Relaxed point defects in AgSnCuCdSe4 (I-4)

Each is one defect in a periodic cell, named by the atoms that it adds and removes. Nearby atoms may have rearranged, and its site needn't be the most stable one. Unless it was free, the lattice is the bulk crystal's, which may come from another functional.

One Se vacancy (Ag6Cd6Cu6Se23Sn6, charge -2), relaxed in r2SCAN:
47
Lattice="3.0057 -9.0171 -5.8055 3.0057 9.0171 -5.8055 9.0171 -3.0057 5.8055" pbc="T T T"
Cu 6.04 -3.09 -8.555
Cu 5.642 3.276 -8.372
Se 7.37 -1.476 -7.402
Se 4.568 1.53 -7.308
Se 4.744 -4.58 -7.216
Ag 3.115 -3.029 -5.88
Ag 9.067 -2.854 -5.855
Sn 6.045 0.057 -5.756
Ag 8.979 2.937 -5.67
Ag 3.053 3.095 -5.744
Sn 5.757 -6.414 -5.508
Se 7.578 -4.657 -4.614
Se 4.482 -1.381 -4.289
Se 10.463 -1.325 -4.253
Se 4.477 4.711 -4.259
Se 13.563 -4.752 -4.147
Se 7.578 1.382 -4.136
Cu 8.914 -5.953 -3.113
Cd 6.134 -3.127 -3.068
Cd 6.089 -9.061 -2.955
Cd 11.922 -3.043 -2.916
Cu 3.091 0.032 -2.911
Cu 9.067 -0.005 -2.807
Cd 5.969 3.082 -2.785
Se 7.382 -7.201 -1.757
Se 4.546 -4.741 -1.633
Se 10.548 -10.585 -1.523
Se 10.333 -4.684 -1.539
Se 7.642 -1.494 -1.531
Se 1.67 -1.284 -1.463
Se 4.368 1.471 -1.496
Se 10.431 1.485 -1.505
Se 7.725 4.649 -1.52
Ag 11.695 5.657 -0.165
Sn 8.961 -8.878 -0.146
Sn 3.086 -3.07 -0.132
Ag 6 0.014 -0.071
Sn 9.049 -3.038 -0.036
Sn 8.989 2.998 0.016
Se 10.63 -7.554 1.527
Se 7.469 -4.375 1.492
Se 4.63 -1.675 1.483
Se 10.644 -1.665 1.455
Se 7.433 1.604 1.525
Cd 9.103 -5.917 2.932
Cu 6.119 -2.948 2.915
Cd 9.135 0.034 2.9

One Se vacancy (Ag6Cd6Cu6Se23Sn6, charge +1, atomic moments summing to 0.8 μB), relaxed in r2SCAN:
47
Lattice="3.0057 -9.0171 -5.8055 3.0057 9.0171 -5.8055 9.0171 -3.0057 5.8055" pbc="T T T"
Cu 6.032 -3.009 -8.752
Cd 9.349 -0.4 -8.306
Cu 5.612 3.35 -8.329
Se 4.75 -4.464 -7.34
Se 7.319 -1.6 -7.29
Se 4.606 1.504 -7.337
Ag 3.136 -2.981 -5.936
Ag 9.042 -3.023 -5.813
Sn 6.015 0.035 -5.758
Sn 5.73 -6.271 -5.628
Se 7.529 -4.697 -4.412
Se 13.566 -4.667 -4.271
Se 4.448 -1.366 -4.293
Se 10.457 -1.33 -4.306
Se 7.611 1.393 -4.273
Se 4.444 4.653 -4.307
Cu 8.96 -5.95 -2.995
Cd 6.077 -3.036 -2.985
Cd 11.938 -3.05 -2.911
Cu 9.017 -0.003 -2.904
Cu 3.095 0.066 -2.921
Cd 6.007 3.028 -2.865
Se 10.393 -10.497 -1.57
Se 7.698 -7.422 -1.515
Se 4.41 -4.568 -1.501
Se 10.344 -4.62 -1.505
Se 1.729 -1.376 -1.522
Se 7.66 -1.442 -1.538
Se 10.396 1.442 -1.538
Se 4.361 1.501 -1.522
Se 7.692 4.607 -1.532
Ag 11.696 5.679 -0.375
Ag 6.02 0.071 -0.126
Ag 6.045 -6.025 0.017
Sn 3.019 -3.001 0.006
Sn 9.04 -2.989 -0.011
Ag 12.017 -0.018 -0.003
Sn 8.997 2.976 -0.013
Sn 9.093 -8.978 0.055
Se 4.658 -1.626 1.435
Se 10.677 -7.552 1.491
Se 7.457 -4.355 1.51
Se 10.596 -1.647 1.531
Se 7.408 1.646 1.494
Cd 9.046 -5.956 2.924
Cu 6.036 -2.98 2.878
Cd 9.087 0.103 2.873

One Ag vacancy (Ag5Cd6Cu6Se24Sn6, charge -1), loosely relaxed in r2SCAN:
47
Lattice="3.0057 -9.0171 -5.8055 3.0057 9.0171 -5.8055 9.0171 -3.0057 5.8055" pbc="T T T"
Cu 5.944 -2.958 -8.77
Se 4.662 -4.439 -7.345
Se 7.364 -1.579 -7.347
Se 4.657 1.58 -7.337
Sn 5.978 -6.036 -5.791
Ag 3.007 -3.034 -5.804
Ag 9.037 -2.996 -5.815
Sn 6.009 -0.004 -5.823
Ag 3.003 3.006 -5.79
Se 4.356 -7.454 -4.439
Se 13.686 -4.569 -4.43
Se 7.592 -4.651 -4.306
Se 4.432 -1.362 -4.287
Se 10.463 -1.355 -4.287
Se 7.58 1.356 -4.29
Se 4.445 4.662 -4.289
Cd 5.96 -8.969 -2.973
Cu 3.071 -6.063 -2.972
Cd 12.086 -3.048 -2.967
Cu 9.02 -6.017 -2.902
Cd 6.014 -3.013 -2.903
Cu 2.966 -0.073 -2.851
Cu 9.017 -0.002 -2.901
Cd 6.008 3.013 -2.894
Se 7.637 -7.449 -1.525
Se 4.366 -4.601 -1.535
Se 10.395 -4.572 -1.53
Se 7.658 -1.435 -1.506
Se 4.354 1.436 -1.525
Se 10.379 1.439 -1.522
Se 7.678 4.563 -1.517
Se 10.459 -10.665 -1.375
Se 1.571 -1.352 -1.383
Sn 9.037 -9.035 -0.033
Ag 6.026 -5.997 0.021
Sn 2.998 -2.989 -0.033
Sn 9.03 -3.016 0.012
Ag 5.986 -0.003 0.012
Sn 9.048 3.01 0.037
Se 10.572 -7.66 1.529
Se 7.447 -4.348 1.549
Se 4.573 -1.661 1.536
Se 10.598 -1.655 1.541
Se 7.452 1.628 1.525
Cd 9.073 -5.967 2.962
Cu 6.052 -2.94 2.974
Cd 8.972 -0.051 2.973

One Cd vacancy (Ag6Cd5Cu6Se24Sn6, charge -1, atomic moments summing to 0.8 μB), relaxed in r2SCAN:
47
Lattice="3.0057 -9.0171 -5.8055 3.0057 9.0171 -5.8055 9.0171 -3.0057 5.8055" pbc="T T T"
Cu 6.043 -3.07 -8.78
Cd 9.016 -0.028 -8.701
Cu 6.009 3.003 -8.683
Se 4.656 -4.44 -7.311
Se 7.361 -1.596 -7.316
Se 4.664 1.571 -7.267
Sn 6.062 -6.091 -5.861
Ag 9.131 -3.116 -5.935
Sn 6.102 0.031 -5.732
Ag 8.923 2.895 -5.694
Ag 3.083 3.109 -5.691
Sn 5.961 5.971 -5.742
Se 4.44 -7.37 -4.286
Se 13.598 -4.662 -4.294
Se 7.569 -4.636 -4.323
Se 10.429 -1.388 -4.318
Se 4.428 -1.344 -4.296
Se 7.45 1.439 -4.109
Se 4.586 4.578 -4.139
Cu 9.007 0.052 -2.96
Cu 8.993 -6.008 -2.934
Cd 5.994 -3.005 -2.896
Cd 12.053 -2.993 -2.877
Cd 11.995 3.012 -2.869
Cu 3.077 0.069 -2.823
Cu 8.92 5.975 -2.842
Se 4.466 1.634 -1.699
Se 7.565 4.387 -1.707
Se 10.361 -10.582 -1.539
Se 7.636 -7.423 -1.497
Se 4.367 -4.577 -1.482
Se 10.366 -4.579 -1.528
Se 1.669 -1.431 -1.523
Se 7.663 -1.413 -1.522
Se 10.388 1.409 -1.471
Ag 5.88 0.098 -0.129
Sn 8.958 3.073 -0.064
Sn 9.012 -9.014 -0.001
Ag 12.023 -6.01 -0.003
Sn 8.999 -3.011 0.009
Se 10.581 -7.655 1.53
Se 7.407 -4.358 1.529
Se 10.612 -1.661 1.518
Se 4.602 -1.618 1.476
Se 7.43 1.644 1.479
Cd 9.029 0.025 2.882
Ag 9.017 -3.009 5.791

One Sn vacancy (Ag6Cd6Cu6Se24Sn5, charge -4), loosely relaxed in r2SCAN:
47
Lattice="3.0057 -9.0171 -5.8055 3.0057 9.0171 -5.8055 9.0171 -3.0057 5.8055" pbc="T T T"
Ag 5.984 0.009 -11.478
Cu 5.822 3.046 -8.659
Cu 6.21 -2.994 -8.629
Cd 8.86 -0.166 -8.585
Se 4.678 -4.425 -7.312
Se 7.198 -1.446 -7.184
Se 4.847 1.47 -7.231
Ag 8.878 -2.936 -5.972
Ag 3.157 2.88 -5.951
Sn 6.027 -6.046 -5.793
Sn 11.973 0.007 -5.81
Sn 6.027 5.951 -5.797
Ag 3.122 -2.838 -5.698
Ag 8.93 2.869 -5.658
Se 4.567 -1.165 -4.43
Se 7.469 1.162 -4.446
Se 7.557 -4.619 -4.273
Se 10.422 -1.38 -4.315
Se 4.471 4.583 -4.283
Se 4.426 -7.307 -4.218
Se 13.605 -4.692 -4.166
Cd 6.187 2.838 -3.061
Cd 5.823 -2.869 -3.046
Cu 3.051 -0.165 -2.962
Cu 8.971 0.118 -2.983
Cu 9.004 -5.978 -2.895
Cd 12.022 2.972 -2.875
Cu 9.007 6.002 -2.901
Cd 12.146 -2.785 -2.784
Se 7.63 -7.47 -1.571
Se 10.405 -4.529 -1.55
Se 7.681 -1.437 -1.588
Se 4.331 1.428 -1.586
Se 10.394 -10.586 -1.51
Se 4.388 -4.593 -1.53
Se 1.613 -1.44 -1.451
Se 10.388 1.404 -1.467
Se 7.626 4.564 -1.51
Ag 6.032 0.023 -0.083
Sn 9.005 -2.994 -0.025
Sn 9.066 3.059 0.013
Se 10.591 -7.584 1.418
Se 7.437 -4.401 1.504
Se 10.597 -1.664 1.516
Se 4.587 -1.621 1.487
Se 7.455 1.658 1.507
Cd 9.065 0.014 2.9

One Sn vacancy (Ag6Cd6Cu6Se24Sn5, charge -3, atomic moments summing to 0.8 μB), loosely relaxed in r2SCAN:
47
Lattice="3.0057 -9.0171 -5.8055 3.0057 9.0171 -5.8055 9.0171 -3.0057 5.8055" pbc="T T T"
Ag 5.983 0.015 -11.497
Cu 6.184 -2.999 -8.654
Cu 5.874 3.023 -8.67
Cd 8.87 -0.131 -8.597
Se 4.667 -4.42 -7.308
Se 4.816 1.501 -7.256
Se 7.189 -1.456 -7.222
Ag 8.886 -2.919 -5.937
Ag 3.122 2.884 -5.892
Sn 6.046 -6.026 -5.81
Sn 11.978 0.008 -5.811
Sn 6.027 5.968 -5.793
Ag 3.12 -2.844 -5.683
Ag 8.917 2.887 -5.676
Se 4.567 -1.152 -4.438
Se 7.49 1.165 -4.442
Se 4.448 -7.312 -4.252
Se 7.56 -4.604 -4.273
Se 10.432 -1.385 -4.301
Se 4.48 4.58 -4.272
Se 13.597 -4.698 -4.208
Cd 5.823 -2.857 -3.05
Cu 3.053 -0.172 -2.958
Cu 8.989 0.101 -2.987
Cd 6.197 2.83 -3.037
Cu 8.999 -5.973 -2.898
Cd 12.029 2.991 -2.885
Cu 9.008 5.998 -2.9
Cd 12.141 -2.86 -2.795
Se 7.632 -7.458 -1.558
Se 7.681 -1.439 -1.583
Se 4.33 1.425 -1.584
Se 10.387 -10.585 -1.507
Se 4.389 -4.577 -1.526
Se 10.403 -4.549 -1.533
Se 10.401 1.397 -1.482
Se 7.621 4.576 -1.499
Se 1.615 -1.434 -1.45
Ag 6.022 0.01 -0.078
Sn 9.007 -2.992 -0.021
Sn 9.044 3.035 0.006
Se 10.601 -7.605 1.444
Se 7.435 -4.394 1.5
Se 10.598 -1.671 1.532
Se 4.581 -1.621 1.505
Se 7.441 1.652 1.507
Cd 9.054 0.016 2.907

One interstitial Se atom (Ag6Cd6Cu6Se25Sn6, charge -2), loosely relaxed in r2SCAN:
49
Lattice="3.0057 -9.0171 -5.8055 3.0057 9.0171 -5.8055 9.0171 -3.0057 5.8055" pbc="T T T"
Cu 6.219 -2.848 -8.526
Se 4.761 -4.483 -7.367
Se 4.741 1.673 -7.187
Se 7.66 -1.635 -7.092
Sn 6.065 -6.006 -5.785
Sn 12.044 -0.067 -5.77
Sn 6.124 -0.012 -5.825
Ag 9.319 -3.373 -5.721
Ag 8.779 3.167 -5.527
Se 4.474 -1.384 -4.383
Se 4.328 4.786 -4.375
Se 10.536 -1.508 -4.286
Se 4.512 -7.374 -4.247
Se 7.65 -4.72 -4.204
Se 7.537 1.307 -4.155
Se 11.965 -6.117 -4.088
Se 13.941 -4.442 -4.117
Se 9.935 -7.835 -3.627
Cd 6.059 -2.986 -2.957
Cu 9.158 -0.086 -2.965
Cu 3.077 0.004 -3.004
Cd 5.888 3.161 -3.036
Cu 3.038 -6.008 -2.901
Cd 12.241 -2.957 -2.868
Cd 6.107 -9.026 -2.848
Cu 8.741 -6.058 -2.531
Se 7.7 4.602 -1.816
Se 10.589 1.381 -1.729
Se 10.395 -4.556 -1.58
Se 7.716 -1.458 -1.57
Se 1.722 -1.438 -1.647
Se 4.348 1.487 -1.598
Se 4.4 -4.537 -1.541
Se 10.342 -10.793 -1.356
Se 7.41 -7.451 -1.125
Sn 8.267 2.207 -0.669
Ag 6.221 0.239 -0.152
Ag 12.068 -6.034 -0.144
Sn 3.01 -2.966 -0.03
Sn 9.064 -3.028 -0.039
Ag 0.229 -0.035 -0.046
Ag 11.928 0.024 0.026
Se 4.616 -1.472 1.314
Se 10.687 -7.675 1.432
Se 7.468 -4.265 1.539
Se 10.573 -1.631 1.519
Cd 9.077 -5.995 2.775
Cu 5.96 -2.795 2.766
Cd 8.982 -0.155 3.079

One interstitial Se atom (Ag6Cd6Cu6Se25Sn6, charge -1, atomic moments summing to 0.7 μB), loosely relaxed in r2SCAN:
49
Lattice="3.0057 -9.0171 -5.8055 3.0057 9.0171 -5.8055 9.0171 -3.0057 5.8055" pbc="T T T"
Cu 6.284 -2.869 -8.478
Se 4.778 -4.467 -7.328
Se 4.751 1.712 -7.156
Se 7.686 -1.604 -7.062
Sn 6.058 -6.036 -5.769
Sn 12.062 -0.079 -5.772
Sn 6.099 -0.022 -5.819
Ag 9.285 -3.386 -5.72
Ag 8.849 3.099 -5.584
Se 4.449 -1.387 -4.378
Se 4.321 4.783 -4.369
Se 4.494 -7.408 -4.253
Se 10.529 -1.523 -4.315
Se 7.614 -4.706 -4.206
Se 7.538 1.309 -4.183
Se 12.127 -5.94 -4.069
Se 14.006 -4.352 -3.984
Se 9.932 -7.807 -3.8
Cd 5.862 3.107 -3.079
Cu 9.129 -0.111 -3.03
Cu 3.051 -0.011 -2.999
Cd 6.115 -9.042 -2.869
Cu 3.071 -6.017 -2.895
Cd 6.011 -2.986 -2.945
Cd 12.189 -2.89 -2.773
Cu 8.799 -6.058 -2.624
Se 7.663 4.55 -1.802
Se 10.463 1.351 -1.702
Se 1.702 -1.453 -1.627
Se 7.727 -1.484 -1.601
Se 4.34 1.463 -1.601
Se 4.409 -4.557 -1.518
Se 10.39 -4.551 -1.54
Se 10.375 -10.728 -1.433
Se 7.495 -7.464 -1.209
Sn 8.292 2.301 -0.526
Ag 6.234 0.209 -0.269
Ag 12.038 -6.073 -0.099
Ag 0.162 -0.029 -0.083
Sn 3.013 -2.984 -0.032
Sn 9.043 -3.023 -0.01
Ag 11.903 0.047 0.023
Se 4.629 -1.521 1.325
Se 10.655 -7.691 1.494
Se 7.461 -4.305 1.534
Se 10.571 -1.631 1.524
Cd 9.036 -6.017 2.833
Cu 5.971 -2.848 2.787
Cd 9.013 -0.045 3.006

One interstitial Ag atom (Ag7Cd6Cu6Se24Sn6, charge +1), relaxed in r2SCAN:
49
Lattice="3.0057 -9.0171 -5.8055 3.0057 9.0171 -5.8055 9.0171 -3.0057 5.8055" pbc="T T T"
Cu 6.024 -2.996 -8.717
Cd 9.018 -0.032 -8.729
Cu 6.001 2.963 -8.691
Se 4.709 -4.443 -7.313
Se 7.36 -1.564 -7.33
Se 4.62 1.603 -7.283
Ag 3.009 -8.987 -5.783
Sn 6.041 -6.046 -5.797
Ag 3.032 -3.053 -5.812
Ag 9.014 -2.943 -5.785
Sn 6.014 0.011 -5.816
Sn 12.005 -0.011 -5.793
Ag 9.01 2.957 -5.781
Se 4.45 -7.374 -4.279
Se 10.468 -7.264 -4.261
Se 7.601 -4.638 -4.319
Se 13.625 -4.605 -4.261
Se 4.412 -1.355 -4.331
Se 7.57 1.348 -4.264
Se 4.415 4.668 -4.319
Se 10.436 -1.336 -4.25
Cd 5.869 -3.114 -3.02
Cd 12.032 -2.974 -2.892
Cd 6.006 3.044 -2.942
Cu 8.894 -5.975 -2.837
Cu 3.122 -0.043 -2.821
Cu 8.998 0.014 -2.845
Se 10.426 -4.652 -1.552
Se 7.638 -1.605 -1.618
Se 10.383 1.609 -1.607
Se 10.354 -10.61 -1.503
Se 7.63 -7.481 -1.51
Se 4.349 -4.631 -1.497
Se 1.665 -1.394 -1.487
Se 4.43 1.441 -1.513
Se 7.606 4.663 -1.55
Sn 9.019 -3.16 -0.022
Sn 3.02 -3.012 -0.011
Ag 6.103 -0.008 -0.016
Ag 11.927 0.028 0.006
Sn 9.015 3.181 -0.017
Ag 9.013 -0.001 0.137
Se 10.63 -7.702 1.494
Se 7.414 -4.406 1.532
Se 4.604 -1.629 1.475
Se 10.578 -1.748 1.559
Cd 9.177 -5.938 2.795
Cu 6.001 -2.986 2.877
Cd 9.019 0.006 3.069

One interstitial Cd atom (Ag6Cd7Cu6Se24Sn6, charge +2), loosely relaxed in r2SCAN:
49
Lattice="3.0057 -9.0171 -5.8055 3.0057 9.0171 -5.8055 9.0171 -3.0057 5.8055" pbc="T T T"
Cu 6.049 -2.932 -8.753
Cu 5.984 3.027 -8.663
Cd 8.872 0.161 -8.598
Se 4.694 -4.255 -7.28
Se 7.369 -1.563 -7.302
Se 4.651 1.583 -7.28
Sn 5.951 5.984 -5.858
Ag 3.021 -8.983 -5.818
Sn 5.975 -5.9 -5.793
Ag 9.045 -2.987 -5.823
Sn 5.999 -0.01 -5.771
Sn 11.974 0.032 -5.79
Ag 3.007 2.986 -5.753
Ag 3.002 -2.987 -5.685
Ag 8.919 2.946 -5.745
Se 13.622 -4.639 -4.351
Se 4.376 -7.291 -4.321
Se 7.611 -4.607 -4.289
Se 10.439 -1.373 -4.279
Se 4.427 4.659 -4.284
Se 4.457 -1.364 -4.224
Se 7.583 1.293 -4.214
Cu 8.977 -6.078 -2.989
Cd 12.109 -2.963 -2.959
Cd 6.007 -3.017 -2.857
Cu 2.984 -0.02 -2.904
Cd 6.064 3.042 -2.947
Cd 12.022 2.965 -2.864
Cu 9.023 -0.057 -2.837
Se 10.543 -4.752 -1.689
Se 4.245 1.586 -1.621
Se 10.414 -10.51 -1.547
Se 7.638 -7.383 -1.495
Se 4.371 -4.593 -1.491
Se 1.62 -1.413 -1.529
Se 10.392 1.382 -1.508
Se 7.693 4.607 -1.539
Se 7.75 -1.548 -1.407
Sn 9.254 -3.262 -0.127
Sn 9.066 3.01 -0.066
Ag 5.265 0.608 0.474
Cd 7.152 -1.268 1.195
Se 7.495 -4.41 1.434
Se 10.578 -7.668 1.529
Se 10.57 -1.709 1.49
Se 7.524 1.587 1.524
Se 4.412 -1.649 1.631
Cu 6.121 -3.048 2.899
Cd 9.248 0.067 3.054

One interstitial Cd atom (Ag6Cd7Cu6Se24Sn6, charge +1, atomic moments summing to 0.7 μB), loosely relaxed in r2SCAN:
49
Lattice="3.0057 -9.0171 -5.8055 3.0057 9.0171 -5.8055 9.0171 -3.0057 5.8055" pbc="T T T"
Cu 6.059 -2.93 -8.735
Cu 5.987 3.027 -8.657
Cd 8.887 0.15 -8.604
Se 4.673 -4.28 -7.308
Se 7.39 -1.565 -7.281
Se 4.656 1.574 -7.286
Sn 5.927 5.98 -5.857
Sn 5.968 -5.896 -5.8
Ag 9.088 -2.984 -5.806
Sn 6.006 -0.009 -5.773
Ag 8.932 2.932 -5.765
Ag 2.999 2.991 -5.78
Ag 2.997 -2.99 -5.699
Sn 11.984 -0.023 -5.745
Se 4.39 -7.289 -4.314
Se 7.623 -4.624 -4.3
Se 13.673 -4.593 -4.325
Se 4.399 4.648 -4.289
Se 4.472 -1.38 -4.228
Se 10.398 -1.362 -4.195
Se 7.569 1.313 -4.21
Cu 8.972 -6.124 -2.997
Cd 12.096 -2.981 -2.951
Cd 6.03 -3.033 -2.861
Cu 3.005 -0.051 -2.895
Cd 12.019 2.962 -2.866
Cd 6.052 3.066 -2.947
Cu 8.998 0.001 -2.797
Se 10.518 -4.764 -1.694
Se 10.403 -10.527 -1.553
Se 4.254 1.584 -1.62
Se 7.681 4.655 -1.598
Se 7.646 -7.419 -1.473
Se 4.377 -4.587 -1.487
Se 1.606 -1.408 -1.533
Se 10.388 1.423 -1.488
Se 7.766 -1.562 -1.432
Sn 9.253 -3.261 -0.108
Ag 12.035 -11.959 -0.036
Sn 9.054 3.088 -0.045
Ag 5.218 0.644 0.526
Cd 7.145 -1.228 1.176
Se 7.502 -4.44 1.429
Se 10.583 -7.657 1.544
Se 10.634 -1.735 1.475
Se 7.528 1.589 1.5
Se 4.381 -1.662 1.612
Cu 6.135 -3.04 2.851
Cd 9.227 0.02 3.009

One interstitial Sn atom (Ag6Cd6Cu6Se24Sn7, charge +2), loosely relaxed in r2SCAN:
49
Lattice="3.0057 -9.0171 -5.8055 3.0057 9.0171 -5.8055 9.0171 -3.0057 5.8055" pbc="T T T"
Cu 5.928 -2.981 -8.781
Se 7.397 -1.614 -7.447
Se 4.611 -4.386 -7.26
Se 4.685 1.565 -7.291
Sn 6.098 -0.09 -5.888
Sn 6.006 -5.988 -5.778
Sn 11.942 -0.005 -5.769
Ag 8.931 -2.905 -5.736
Ag 3.73 1.995 -4.912
Se 13.549 -4.549 -4.365
Se 7.634 1.309 -4.359
Se 4.401 -7.35 -4.305
Se 10.412 -7.23 -4.308
Se 7.589 -4.629 -4.283
Se 4.467 -1.374 -4.347
Se 4.588 4.685 -4.285
Se 10.418 -1.365 -4.225
Cd 6.014 -8.987 -2.973
Cu 3.139 0.037 -2.981
Cu 2.998 -5.998 -2.897
Cu 8.966 -5.974 -2.858
Cd 6.013 -3 -2.906
Cu 9.015 0.011 -2.865
Cd 6.118 2.88 -2.889
Cd 11.999 -2.97 -2.832
Se 4.379 -4.594 -1.553
Se 1.689 -1.382 -1.589
Se 10.248 1.657 -1.597
Se 7.472 4.784 -1.636
Se 10.269 -10.647 -1.459
Se 7.636 -7.456 -1.533
Se 10.373 -4.584 -1.5
Se 7.635 -1.401 -1.526
Se 4.369 1.463 -1.505
Sn 8.929 -3.045 -0.05
Sn 3.084 -2.939 -0.126
Ag 0.066 0.021 -0.056
Sn 8.805 3.29 -0.105
Ag 6.017 -6.013 -0.037
Ag 6.092 0.081 -0.004
Ag 11.934 -6.01 0.078
Sn 10.905 1.132 1.053
Se 4.591 -1.566 1.424
Se 10.553 -7.691 1.533
Se 7.368 -4.363 1.502
Se 10.34 -1.753 1.726
Cd 9.066 -5.928 2.816
Cu 5.951 -2.939 2.814
Cd 8.756 0.113 3.162

Se in place of one Ag atom (Ag5Cd6Cu6Se25Sn6, charge +1), loosely relaxed in r2SCAN:
48
Lattice="3.0057 -9.0171 -5.8055 3.0057 9.0171 -5.8055 9.0171 -3.0057 5.8055" pbc="T T T"
Cu 5.993 -3.055 -8.808
Cd 8.976 -0.073 -8.71
Cu 5.913 3.066 -8.669
Se 7.304 -1.596 -7.378
Se 4.626 1.526 -7.366
Se 4.653 -4.387 -7.338
Sn 6.122 -5.929 -5.92
Ag 9.014 -2.972 -5.895
Sn 5.99 -0.016 -5.817
Sn 6.092 5.87 -5.765
Sn 11.84 0.137 -5.704
Ag 9.037 3.041 -5.679
Se 4.408 -7.189 -4.351
Se 13.584 -4.77 -4.405
Se 7.637 -4.624 -4.314
Se 4.434 -1.39 -4.278
Se 10.419 -1.423 -4.269
Se 7.61 1.287 -4.295
Se 4.458 4.558 -4.283
Cd 12.082 -3.113 -2.985
Cu 8.999 -6.01 -2.909
Cd 6.033 -3.009 -2.904
Cu 9 -0.076 -2.873
Cd 6.057 2.937 -2.917
Cu 2.978 -0.135 -2.833
Cu 9.061 6.036 -2.817
Cd 12.052 3.033 -2.724
Se 10.291 -10.29 -1.574
Se 7.544 -7.387 -1.563
Se 4.441 -4.661 -1.532
Se 10.377 -4.597 -1.538
Se 7.644 -1.463 -1.468
Se 4.363 1.386 -1.545
Se 10.362 1.365 -1.512
Se 7.665 4.545 -1.523
Se 1.721 -1.491 -1.317
Se 11.962 -11.318 -0.138
Ag 12.012 -5.998 -0.002
Sn 9.029 -3.049 0.013
Ag 12.019 -0.063 -0.004
Ag 5.974 -0.034 0.006
Sn 8.969 2.916 -0.02
Se 10.538 -7.588 1.528
Se 10.641 -1.735 1.533
Se 7.385 1.596 1.519
Se 7.491 -4.363 1.617
Se 4.602 -1.679 1.562
Cd 9.184 0.08 2.728

Se in place of one Cu atom (Ag6Cd6Cu5Se25Sn6, charge +3), relaxed in r2SCAN:
48
Lattice="3.0057 -9.0171 -5.8055 3.0057 9.0171 -5.8055 9.0171 -3.0057 5.8055" pbc="T T T"
Cu 5.989 -3.007 -8.713
Cd 9.096 -0.081 -8.599
Se 4.626 -4.428 -7.358
Se 7.36 -1.605 -7.326
Se 4.52 1.502 -7.168
Sn 6.088 -5.921 -5.895
Ag 3.109 -2.874 -5.905
Sn 11.984 -0.09 -5.876
Ag 9.026 -3.02 -5.787
Sn 6.108 -0.052 -5.728
Ag 9.12 2.952 -5.723
Sn 5.921 6.051 -5.708
Se 4.499 -7.521 -4.447
Se 7.587 -4.653 -4.262
Se 13.594 -4.662 -4.295
Se 4.429 -1.335 -4.257
Se 10.428 -1.335 -4.282
Se 7.604 1.389 -4.259
Se 4.409 4.628 -4.238
Se 2.992 -6.057 -2.982
Cd 11.943 -3.075 -2.996
Cu 9.027 -6.004 -2.914
Cd 6.046 -2.967 -2.935
Cu 3.008 0.013 -2.891
Cu 8.999 0.006 -2.886
Cd 6.014 2.998 -2.857
Cu 9.009 6.015 -2.883
Cd 11.948 3.063 -2.832
Se 10.412 -10.602 -1.564
Se 7.679 -7.425 -1.523
Se 10.348 -4.587 -1.511
Se 1.669 -1.432 -1.533
Se 7.653 -1.417 -1.512
Se 4.362 1.402 -1.499
Se 10.37 1.427 -1.518
Se 7.649 4.59 -1.512
Se 4.442 -4.58 -1.362
Ag 11.957 5.923 -0.08
Sn 9.013 -2.99 -0.003
Ag 6.037 0.005 0.01
Sn 8.993 3.003 -0.011
Ag 11.931 0.058 0.084
Se 10.552 -7.477 1.313
Se 7.424 -4.34 1.518
Se 4.615 -1.653 1.505
Se 10.606 -1.668 1.52
Se 7.429 1.654 1.507
Cd 9.018 0.011 2.83

Se in place of one Cu atom (Ag6Cd6Cu5Se25Sn6, charge +1), loosely relaxed in r2SCAN:
48
Lattice="3.0057 -9.0171 -5.8055 3.0057 9.0171 -5.8055 9.0171 -3.0057 5.8055" pbc="T T T"
Cu 5.959 -2.997 -8.731
Cd 9.031 -0.027 -8.683
Se 6.641 2.543 -8.148
Se 7.327 -1.579 -7.357
Se 4.596 -4.391 -7.336
Se 4.553 1.544 -7.16
Sn 6.033 -5.951 -5.907
Ag 8.973 -3.005 -5.823
Sn 5.93 6.112 -5.761
Sn 6.019 -0.099 -5.726
Ag 9.308 2.795 -5.499
Se 4.505 -7.591 -4.557
Se 10.396 -1.312 -4.37
Se 7.552 -4.644 -4.302
Se 13.572 -4.636 -4.316
Se 4.372 -1.431 -4.269
Se 4.41 4.68 -4.285
Se 7.543 1.332 -4.247
Cd 11.963 -2.957 -3.05
Cu 9.045 -5.959 -2.945
Cd 6.02 -2.99 -2.899
Cu 3.017 0.004 -2.908
Cu 9.011 -0.011 -2.9
Cd 6.005 3.042 -2.924
Cu 8.96 6.035 -2.926
Se 10.315 -10.526 -1.597
Se 7.63 -7.386 -1.607
Se 10.396 -4.527 -1.569
Se 1.623 -1.431 -1.581
Se 4.376 1.446 -1.558
Se 10.35 1.482 -1.577
Se 7.654 -1.412 -1.511
Se 7.628 4.612 -1.542
Se 4.665 -4.473 -1.088
Ag 11.843 5.93 -0.193
Sn 8.969 -8.955 -0.078
Ag 11.889 -6.039 0.011
Sn 9.028 -2.992 -0.021
Ag 6.012 0.027 -0.009
Sn 8.986 3.025 -0.044
Ag 11.852 0.147 0.077
Se 10.523 -7.719 1.461
Se 4.578 -1.614 1.493
Se 10.609 -1.642 1.507
Se 7.436 1.669 1.486
Se 7.493 -4.291 1.578
Cd 9.041 -6.049 2.802
Cd 9.016 0.02 2.858
